Relaxed structures: I-42m Zr3GeO8(001) on R-3m GaGeTe(0001)

3 cells of Zr3GeO8(001) on 5 of GaGeTe(0001), with [1-10] along [10-10]; the film is strained by −0.9% and −4.6% in the plane and +2.2% along its normal. The learned potential PET-MAD placed the film on the substrate, for up to three pairs of terminations. DFT then relaxed up to 6 Å on each side of the interface, with the rest of the substrate held and the rest of the film rigid, and the same atoms of each slab alone.

The interface (20 Ga, 32 Ge, 96 O, 20 Te and 36 Zr atoms), relaxed in r2SCAN+rVV10:
204
Lattice="0 7.0215 0 -10.1347 -3.5107 0 0 0 57.6" pbc="T T F"
Te -10.127 -3.508 7.086
Te -8.1 0.002 7.086
Te -4.046 0.002 7.086
Te -6.073 3.513 7.086
Te -2.019 3.513 7.086
Ga -8.101 -2.338 8.342
Ga -10.128 1.173 8.342
Ga -6.074 1.173 8.342
Ga -2.021 1.173 8.342
Ga -4.047 4.684 8.342
Ge -8.107 -2.341 10.766
Ge -6.08 1.17 10.766
Ge -2.026 1.17 10.766
Ge -4.053 4.681 10.766
Ge 0.001 4.681 10.766
Ge -6.081 -1.17 11.578
Ge -8.108 2.34 11.578
Ge -4.054 2.341 11.578
Ge 0 2.341 11.578
Ge -2.027 5.851 11.578
Ga -6.081 -1.17 14.002
Ga -8.108 2.34 14.002
Ga -4.054 2.341 14.002
Ga 0 2.341 14.002
Ga -2.027 5.851 14.002
Te -8.108 0 15.262
Te -4.054 0 15.262
Te 0 0 15.262
Te -6.081 3.511 15.262
Te -2.027 3.511 15.262
Te -6.081 -1.17 18.828
Te -8.108 2.34 18.828
Te -4.054 2.341 18.828
Te 0 2.341 18.828
Te -2.027 5.851 18.828
Ga -8.108 0 20.088
Ga -4.054 0 20.088
Ga 0 0 20.088
Ga -6.081 3.511 20.088
Ga -2.027 3.511 20.088
Ge -8.108 0 22.512
Ge -4.054 0 22.512
Ge 0 0 22.512
Ge -6.081 3.511 22.512
Ge -2.027 3.511 22.512
Ge -8.104 -2.338 23.306
Ge -6.079 1.167 23.315
Ge -2.02 1.171 23.306
Ge -4.054 4.683 23.306
Ge -0.003 4.682 23.307
Ga -8.102 -2.336 25.73
Ga -6.08 1.154 25.748
Ga -2.016 1.165 25.732
Ga -4.057 4.685 25.73
Ga -0.01 4.676 25.733
Te -10.114 -1.165 26.993
Te -6.079 -1.189 27.013
Te -8.121 2.345 26.967
Te -4.037 2.344 26.968
Te -2.046 5.856 26.993
O -7.661 0.566 29.859
O -4.508 0.571 29.857
O -0.905 0.58 29.858
O -7.885 4.132 29.859
O -4.284 4.128 29.861
O -1.129 4.094 29.857
Ge -9.462 -2.917 30.645
Ge -6.084 0.585 30.646
Ge -2.706 4.104 30.645
Zr -9.462 0.583 30.833
Zr -2.706 0.584 30.834
Zr -6.084 4.117 30.835
O -9.475 -1.408 31.612
O -6.082 -0.919 31.623
O -6.091 2.11 31.588
O -9.455 2.584 31.596
O -2.71 2.585 31.596
O -2.706 5.614 31.612
O -8.134 0.588 32.534
O -4.035 0.594 32.527
O -1.377 0.587 32.533
O -7.414 4.107 32.528
O -4.755 4.101 32.535
O -0.657 4.102 32.527
Zr -7.747 -1.16 33.442
Zr -4.373 -1.165 33.43
Zr -7.751 2.345 33.423
Zr -0.991 2.34 33.427
Zr -4.369 2.351 33.436
Zr -0.995 5.856 33.437
O -9.442 -1.535 34.418
O -6.057 -0.786 34.421
O -6.065 1.971 34.408
O -9.436 2.73 34.41
O -2.678 2.73 34.41
O -2.687 5.487 34.417
O -7.994 0.591 35.191
O -4.124 0.606 35.189
O -1.238 0.591 35.191
O -7.502 4.112 35.189
O -4.616 4.098 35.191
O -0.746 4.116 35.189
Zr -9.437 -2.915 36.122
Zr -6.059 0.596 36.122
Zr -2.68 4.106 36.122
Ge -9.438 0.596 36.179
Ge -2.681 0.596 36.179
Ge -6.059 4.107 36.179
O -6.056 -1.397 37.088
O -9.449 -0.922 37.087
O -2.692 -0.922 37.087
O -9.434 2.114 37.088
O -2.677 2.114 37.088
O -6.07 2.588 37.087
O -7.408 0.59 37.834
O -4.717 0.602 37.832
O -0.652 0.59 37.834
O -8.095 4.112 37.832
O -4.03 4.101 37.834
O -1.339 4.112 37.832
Zr -7.748 -1.159 38.79
Zr -4.37 -1.158 38.776
Zr -7.748 2.353 38.776
Zr -4.37 2.352 38.79
Zr -0.992 2.353 38.776
Zr -0.992 5.862 38.79
O -6.054 -1.534 39.789
O -9.444 -0.783 39.787
O -2.688 -0.783 39.787
O -9.432 1.977 39.789
O -2.675 1.977 39.789
O -6.066 2.728 39.787
O -7.497 0.588 40.522
O -4.622 0.608 40.522
O -0.74 0.588 40.522
O -8 4.119 40.522
O -4.119 4.099 40.522
O -1.244 4.119 40.522
Ge -9.438 -2.915 41.524
Zr -9.437 0.596 41.467
Ge -6.059 0.596 41.524
Zr -2.68 0.596 41.467
Zr -6.059 4.106 41.467
Ge -2.681 4.107 41.524
O -9.434 -1.397 42.433
O -6.07 -0.922 42.431
O -6.056 2.114 42.433
O -9.449 2.589 42.431
O -2.692 2.589 42.431
O -2.677 5.625 42.433
O -8.095 0.602 43.177
O -4.03 0.59 43.178
O -1.339 0.602 43.177
O -7.408 4.101 43.178
O -4.717 4.112 43.177
O -0.652 4.101 43.178
Zr -7.748 -1.158 44.121
Zr -4.37 -1.159 44.134
Zr -7.748 2.352 44.134
Zr -4.37 2.353 44.121
Zr -0.992 2.352 44.134
Zr -0.992 5.863 44.121
O -9.432 -1.534 45.133
O -6.066 -0.783 45.132
O -6.054 1.977 45.133
O -9.444 2.728 45.132
O -2.688 2.728 45.132
O -2.675 5.488 45.133
O -7.988 0.605 45.877
O -4.13 0.591 45.875
O -1.232 0.605 45.877
O -7.509 4.101 45.875
O -4.61 4.116 45.877
O -0.752 4.101 45.875
Zr -9.437 -2.916 46.824
Zr -6.059 0.594 46.824
Zr -2.681 4.105 46.824
Ge -9.438 0.595 46.858
Ge -2.682 0.595 46.858
Ge -6.06 4.106 46.858
O -6.065 -1.389 47.744
O -9.437 -0.93 47.743
O -9.443 2.121 47.744
O -2.687 2.121 47.744
O -6.059 2.581 47.743
O -2.681 6.091 47.743
O -7.435 0.597 48.567
O -4.69 0.595 48.566
O -0.678 0.597 48.567
O -8.068 4.106 48.566
O -4.057 4.108 48.567
O -1.312 4.106 48.566
Zr -7.751 -1.16 49.473
Zr -4.374 -1.16 49.476
Zr -7.752 2.351 49.476
Zr -4.373 2.351 49.473
Zr -0.996 2.351 49.476
Zr -0.995 5.862 49.473
O -6.063 -1.288 50.508
O -9.44 -1.032 50.507
O -9.441 2.223 50.508
O -2.685 2.223 50.508
O -6.062 2.479 50.507
O -2.684 5.99 50.507

The strained slab of I-42m Zr3GeO8(001) alone (12 Ge, 96 O and 36 Zr atoms), relaxed in r2SCAN+rVV10:
144
Lattice="0 7.0215 0 -10.1347 -3.5107 0 0 0 34.56" pbc="T T F"
O -7.659 0.593 6.956
O -4.499 0.598 6.953
O -0.903 0.593 6.956
O -7.877 4.109 6.953
O -4.281 4.103 6.956
O -1.121 4.109 6.953
Ge -9.456 -2.915 7.737
Ge -6.078 0.596 7.737
Ge -2.7 4.107 7.737
Zr -9.457 0.596 7.935
Zr -2.701 0.596 7.935
Zr -6.079 4.107 7.935
O -9.465 -1.402 8.701
O -6.077 -0.917 8.702
O -6.087 2.109 8.701
O -9.455 2.594 8.702
O -2.699 2.594 8.702
O -2.708 5.62 8.701
O -8.129 0.593 9.637
O -4.029 0.599 9.629
O -1.373 0.593 9.637
O -7.407 4.11 9.629
O -4.751 4.104 9.637
O -0.651 4.11 9.629
Zr -7.734 -1.156 10.54
Zr -4.356 -1.163 10.526
Zr -7.734 2.347 10.526
Zr -0.978 2.347 10.526
Zr -4.356 2.355 10.54
Zr -0.978 5.866 10.54
O -9.428 -1.536 11.514
O -6.041 -0.782 11.515
O -6.05 1.975 11.514
O -9.419 2.729 11.515
O -2.663 2.728 11.515
O -2.672 5.486 11.514
O -7.977 0.588 12.293
O -4.107 0.605 12.291
O -1.221 0.589 12.293
O -7.486 4.116 12.291
O -4.599 4.099 12.293
O -0.729 4.116 12.291
Zr -9.419 -2.914 13.223
Zr -6.041 0.596 13.223
Zr -2.663 4.107 13.223
Ge -9.42 0.597 13.28
Ge -2.664 0.597 13.28
Ge -6.042 4.107 13.28
O -6.038 -1.396 14.189
O -9.431 -0.922 14.188
O -2.675 -0.922 14.188
O -9.416 2.115 14.189
O -2.66 2.115 14.189
O -6.053 2.589 14.188
O -7.391 0.591 14.935
O -4.699 0.602 14.934
O -0.634 0.591 14.935
O -8.078 4.113 14.934
O -4.013 4.102 14.935
O -1.321 4.113 14.934
Zr -7.731 -1.158 15.891
Zr -4.353 -1.157 15.878
Zr -7.731 2.353 15.878
Zr -4.352 2.352 15.891
Zr -0.975 2.353 15.878
Zr -0.974 5.863 15.891
O -6.036 -1.533 16.89
O -9.426 -0.782 16.889
O -2.67 -0.782 16.889
O -9.415 1.978 16.89
O -2.658 1.978 16.89
O -6.048 2.729 16.889
O -7.479 0.589 17.623
O -4.605 0.609 17.623
O -0.723 0.589 17.623
O -7.983 4.12 17.623
O -4.101 4.1 17.623
O -1.226 4.12 17.623
Ge -9.42 -2.914 18.625
Zr -9.419 0.596 18.568
Ge -6.042 0.597 18.625
Zr -2.663 0.596 18.568
Zr -6.041 4.107 18.568
Ge -2.664 4.107 18.625
O -9.416 -1.396 19.534
O -6.053 -0.922 19.533
O -6.038 2.115 19.534
O -9.431 2.589 19.533
O -2.675 2.589 19.533
O -2.66 5.625 19.534
O -8.078 0.602 20.278
O -4.013 0.591 20.279
O -1.321 0.602 20.278
O -7.391 4.102 20.279
O -4.699 4.113 20.278
O -0.634 4.102 20.279
Zr -7.731 -1.157 21.222
Zr -4.352 -1.158 21.235
Zr -7.731 2.352 21.235
Zr -4.353 2.353 21.222
Zr -0.974 2.352 21.235
Zr -0.975 5.864 21.222
O -9.415 -1.533 22.235
O -6.048 -0.782 22.233
O -6.036 1.978 22.235
O -9.426 2.729 22.233
O -2.67 2.729 22.233
O -2.658 5.489 22.235
O -7.971 0.606 22.978
O -4.113 0.591 22.977
O -1.214 0.606 22.978
O -7.491 4.102 22.977
O -4.593 4.117 22.978
O -0.735 4.102 22.977
Zr -9.42 -2.916 23.925
Zr -6.042 0.595 23.925
Zr -2.663 4.106 23.925
Ge -9.421 0.596 23.96
Ge -2.664 0.596 23.96
Ge -6.042 4.107 23.96
O -6.047 -1.389 24.845
O -9.42 -0.929 24.844
O -9.425 2.122 24.845
O -2.669 2.122 24.845
O -6.042 2.581 24.844
O -2.663 6.092 24.844
O -7.417 0.597 25.668
O -4.672 0.595 25.668
O -0.661 0.598 25.668
O -8.051 4.106 25.668
O -4.039 4.108 25.668
O -1.294 4.106 25.668
Zr -7.734 -1.159 26.574
Zr -4.356 -1.159 26.577
Zr -7.734 2.351 26.577
Zr -4.355 2.352 26.574
Zr -0.978 2.352 26.577
Zr -0.977 5.863 26.574
O -6.046 -1.287 27.609
O -9.423 -1.031 27.608
O -9.424 2.224 27.609
O -2.667 2.224 27.609
O -6.045 2.48 27.608
O -2.666 5.99 27.608

The interface (20 Ga, 32 Ge, 96 O, 20 Te and 36 Zr atoms), relaxed in r2SCAN+rVV10:
204
Lattice="0 7.0215 0 -10.1347 -3.5107 0 0 0 57.6" pbc="T T F"
Te -10.127 -3.508 7.09
Te -8.1 0.002 7.09
Te -4.046 0.002 7.09
Te -6.073 3.513 7.09
Te -2.019 3.513 7.09
Ga -8.101 -2.338 8.347
Ga -10.128 1.173 8.347
Ga -6.074 1.173 8.347
Ga -2.021 1.173 8.347
Ga -4.047 4.684 8.347
Ge -8.107 -2.341 10.77
Ge -6.08 1.17 10.77
Ge -2.026 1.17 10.77
Ge -4.053 4.681 10.77
Ge 0.001 4.681 10.77
Ge -6.081 -1.17 11.582
Ge -8.108 2.34 11.582
Ge -4.054 2.341 11.582
Ge 0 2.341 11.582
Ge -2.027 5.851 11.582
Ga -6.081 -1.17 14.006
Ga -8.108 2.34 14.006
Ga -4.054 2.341 14.006
Ga 0 2.341 14.006
Ga -2.027 5.851 14.006
Te -8.108 0 15.266
Te -4.054 0 15.266
Te 0 0 15.266
Te -6.081 3.511 15.266
Te -2.027 3.511 15.266
Te -6.081 -1.17 18.832
Te -8.108 2.34 18.832
Te -4.054 2.341 18.832
Te 0 2.341 18.832
Te -2.027 5.851 18.832
Ga -8.108 0 20.092
Ga -4.054 0 20.092
Ga 0 0 20.092
Ga -6.081 3.511 20.092
Ga -2.027 3.511 20.092
Ge -8.108 0 22.516
Ge -4.054 0 22.516
Ge 0 0 22.516
Ge -6.081 3.511 22.516
Ge -2.027 3.511 22.516
Ge -8.108 -2.34 23.311
Ge -6.076 1.171 23.311
Ge -2.025 1.166 23.334
Ge -4.043 4.684 23.296
Ge -0.007 4.684 23.296
Ga -8.094 -2.347 25.735
Ga -6.091 1.163 25.735
Ga -4.041 4.684 25.711
Ga -0.011 4.684 25.71
Ga -2.025 1.172 25.778
Te -6.048 -1.188 26.96
Te -10.12 -1.139 26.985
Te -8.136 2.322 26.958
Te -4.063 2.372 26.985
Te -2.025 5.838 27.038
O -3.733 0.769 29.83
O -0.349 0.771 29.831
O -7.088 -0.383 29.873
O -7.13 3.129 29.875
O -9.63 0.839 30.106
O -4.586 4.348 30.107
Zr -6.799 -2.124 30.785
Zr -7.418 1.386 30.784
Zr -3.957 2.504 30.84
Zr -0.123 2.506 30.84
Zr -3.794 -0.902 30.855
Zr -0.287 6.121 30.855
O -2.04 2.742 31.448
O -2.04 5.439 31.574
O -8.639 -1.78 31.731
O -5.577 1.73 31.73
O -5.419 -0.999 31.968
O -8.796 2.512 31.968
O -3.481 0.545 32.567
O -0.6 0.543 32.569
O -7.413 0.443 32.733
O -3.96 3.783 32.69
O -0.121 3.784 32.69
O -6.803 3.955 32.733
Zr -5.454 0.442 33.527
Zr -8.762 3.953 33.527
Zr -2.041 3.956 33.474
Ge -2.041 0.474 33.581
Ge -8.843 0.442 33.719
Ge -5.373 3.953 33.719
O -2.038 2.011 34.433
O -2.045 5.918 34.377
O -5.382 -1.532 34.565
O -8.796 -1.102 34.551
O -8.831 1.978 34.565
O -5.423 2.409 34.551
O -4.002 0.447 35.231
O -0.08 0.442 35.231
O -6.771 0.438 35.271
O -7.445 3.953 35.272
O -3.387 3.956 35.256
O -0.694 3.962 35.256
Zr -7.106 -1.312 36.221
Zr -7.106 2.199 36.207
Zr -3.728 2.198 36.221
Zr -0.35 2.199 36.207
Zr -3.728 5.71 36.207
Zr -0.349 5.709 36.221
O -5.412 -1.687 37.22
O -8.802 -0.936 37.218
O -8.79 1.824 37.22
O -2.033 1.824 37.22
O -5.423 2.575 37.218
O -2.045 6.086 37.218
O -6.854 0.435 37.953
O -0.098 0.435 37.953
O -3.98 0.455 37.953
O -3.476 3.946 37.953
O -7.358 3.966 37.953
O -0.602 3.966 37.953
Zr -8.795 0.442 38.898
Zr -2.038 0.442 38.898
Zr -5.417 3.953 38.898
Ge -5.417 0.443 38.955
Ge -8.795 3.954 38.955
Ge -2.039 3.954 38.955
O -8.792 -1.55 39.864
O -5.428 -1.075 39.862
O -5.413 1.961 39.864
O -8.806 2.435 39.862
O -2.05 2.435 39.862
O -2.035 5.472 39.864
O -7.453 0.448 40.608
O -3.388 0.437 40.609
O -0.696 0.448 40.608
O -6.766 3.948 40.609
O -0.01 3.948 40.609
O -4.074 3.959 40.608
Zr -7.106 -1.311 41.552
Zr -7.106 2.198 41.565
Zr -3.728 2.199 41.552
Zr -0.349 2.198 41.565
Zr -3.728 5.709 41.565
Zr -0.35 5.71 41.552
O -8.79 -1.687 42.564
O -5.423 -0.936 42.563
O -5.412 1.824 42.564
O -8.802 2.575 42.563
O -2.045 2.575 42.563
O -2.033 5.335 42.564
O -3.476 0.435 43.298
O -7.358 0.455 43.298
O -0.602 0.455 43.298
O -6.854 3.946 43.298
O -0.098 3.946 43.298
O -3.98 3.966 43.298
Zr -5.417 0.442 44.243
Zr -8.795 3.953 44.243
Zr -2.038 3.953 44.243
Ge -8.795 0.443 44.299
Ge -2.039 0.443 44.299
Ge -5.417 3.954 44.299
O -5.413 -1.55 45.209
O -8.806 -1.075 45.207
O -8.792 1.961 45.209
O -2.035 1.961 45.209
O -5.428 2.435 45.207
O -2.05 5.946 45.207
O -6.763 0.44 45.97
O -4.077 0.446 45.97
O -0.006 0.44 45.97
O -7.455 3.957 45.97
O -3.385 3.951 45.97
O -0.699 3.957 45.97
Zr -7.107 -1.312 46.912
Zr -7.108 2.198 46.908
Zr -3.729 2.198 46.912
Zr -0.352 2.199 46.908
Zr -3.73 5.709 46.908
Zr -0.351 5.709 46.912
O -5.418 -1.708 47.872
O -8.798 -0.912 47.87
O -8.796 1.803 47.872
O -2.04 1.803 47.872
O -5.42 2.598 47.87
O -2.042 6.109 47.87
O -6.866 0.445 48.777
O -3.967 0.45 48.778
O -0.11 0.445 48.777
O -7.346 3.96 48.778
O -3.488 3.955 48.777
O -0.589 3.96 48.778
Zr -8.795 0.445 49.567
Zr -2.039 0.445 49.567
Zr -5.417 3.955 49.567
Ge -5.417 0.446 49.805
Ge -8.795 3.956 49.805
Ge -2.039 3.956 49.805
O -8.795 -1.43 50.521
O -5.417 -1.189 50.52
O -5.417 2.081 50.521
O -8.795 2.322 50.52
O -2.038 2.321 50.52
O -2.038 5.592 50.521

The strained slab of I-42m Zr3GeO8(001) alone (12 Ge, 96 O and 36 Zr atoms), relaxed in r2SCAN+rVV10:
144
Lattice="0 7.0215 0 -10.1347 -3.5107 0 0 0 34.56" pbc="T T F"
O -3.733 0.814 6.929
O -0.349 0.818 6.929
O -7.017 -0.424 6.961
O -7.203 3.087 6.961
O -9.621 0.829 7.223
O -4.595 4.336 7.222
Zr -6.793 -2.167 7.869
Zr -7.423 1.345 7.869
Zr -3.819 -0.869 7.952
Zr -3.956 2.507 7.989
Zr -0.124 2.51 7.988
Zr -0.26 6.156 7.953
O -2.04 2.754 8.608
O -2.039 5.473 8.598
O -8.625 -1.782 8.839
O -5.592 1.731 8.838
O -5.42 -1.007 9.09
O -8.794 2.503 9.092
O -3.483 0.559 9.669
O -0.597 0.557 9.671
O -7.414 0.437 9.843
O -3.96 3.795 9.817
O -0.12 3.796 9.819
O -6.801 3.95 9.844
Zr -5.461 0.438 10.639
Zr -8.754 3.948 10.64
Zr -2.04 3.947 10.596
Ge -2.041 0.479 10.684
Ge -8.835 0.446 10.839
Ge -5.379 3.956 10.838
O -2.038 2.009 11.549
O -2.045 5.918 11.467
O -5.385 -1.532 11.688
O -8.797 -1.102 11.667
O -8.826 1.979 11.689
O -5.42 2.409 11.666
O -3.998 0.445 12.343
O -0.082 0.44 12.342
O -6.772 0.437 12.384
O -7.442 3.953 12.386
O -3.382 3.956 12.377
O -0.699 3.961 12.378
Zr -7.103 -1.313 13.337
Zr -7.103 2.198 13.323
Zr -3.724 2.197 13.337
Zr -0.347 2.198 13.323
Zr -3.725 5.709 13.323
Zr -0.346 5.708 13.337
O -5.409 -1.688 14.336
O -8.799 -0.937 14.334
O -8.787 1.823 14.336
O -2.03 1.823 14.336
O -5.42 2.574 14.334
O -2.042 6.085 14.334
O -6.851 0.434 15.069
O -0.095 0.434 15.069
O -3.977 0.454 15.069
O -3.473 3.945 15.069
O -7.355 3.965 15.069
O -0.599 3.965 15.069
Zr -8.792 0.441 16.014
Zr -2.035 0.441 16.014
Zr -5.413 3.952 16.014
Ge -5.414 0.442 16.071
Ge -8.792 3.952 16.071
Ge -2.036 3.952 16.071
O -8.789 -1.551 16.98
O -5.425 -1.077 16.979
O -5.41 1.96 16.98
O -8.803 2.434 16.979
O -2.047 2.434 16.979
O -2.032 5.471 16.98
O -7.45 0.447 17.724
O -3.385 0.436 17.725
O -0.693 0.447 17.724
O -6.763 3.947 17.725
O -0.007 3.947 17.725
O -4.072 3.958 17.724
Zr -7.103 -1.312 18.668
Zr -7.103 2.197 18.681
Zr -3.725 2.198 18.668
Zr -0.346 2.197 18.681
Zr -3.724 5.708 18.681
Zr -0.347 5.709 18.668
O -8.787 -1.688 19.68
O -5.42 -0.937 19.679
O -5.409 1.823 19.68
O -8.799 2.574 19.679
O -2.042 2.574 19.679
O -2.03 5.333 19.68
O -3.473 0.434 20.414
O -7.355 0.454 20.414
O -0.599 0.454 20.414
O -6.851 3.945 20.414
O -0.095 3.945 20.414
O -3.977 3.964 20.414
Ge -8.792 0.442 21.416
Zr -5.413 0.441 21.359
Ge -2.036 0.442 21.416
Zr -8.792 3.952 21.359
Ge -5.414 3.952 21.416
Zr -2.035 3.952 21.359
O -5.41 -1.551 22.325
O -8.803 -1.077 22.323
O -8.789 1.96 22.325
O -2.032 1.96 22.325
O -5.425 2.434 22.323
O -2.047 5.945 22.323
O -6.76 0.439 23.086
O -4.074 0.445 23.086
O -0.004 0.439 23.086
O -7.452 3.955 23.086
O -3.382 3.95 23.086
O -0.696 3.955 23.086
Zr -7.104 -1.314 24.028
Zr -7.105 2.197 24.024
Zr -3.726 2.197 24.028
Zr -0.349 2.197 24.024
Zr -3.727 5.708 24.024
Zr -0.348 5.708 24.028
O -5.415 -1.709 24.988
O -8.795 -0.914 24.986
O -8.793 1.802 24.988
O -2.037 1.802 24.988
O -5.417 2.597 24.986
O -2.039 6.108 24.986
O -6.863 0.444 25.893
O -3.964 0.448 25.894
O -0.107 0.444 25.893
O -7.343 3.959 25.894
O -3.485 3.954 25.893
O -0.586 3.959 25.894
Zr -8.792 0.444 26.683
Zr -2.036 0.444 26.683
Zr -5.414 3.954 26.683
Ge -5.414 0.444 26.921
Ge -8.792 3.955 26.921
Ge -2.036 3.955 26.921
O -8.792 -1.431 27.637
O -5.414 -1.19 27.636
O -5.414 2.08 27.637
O -8.792 2.32 27.636
O -2.035 2.32 27.636
O -2.035 5.591 27.637
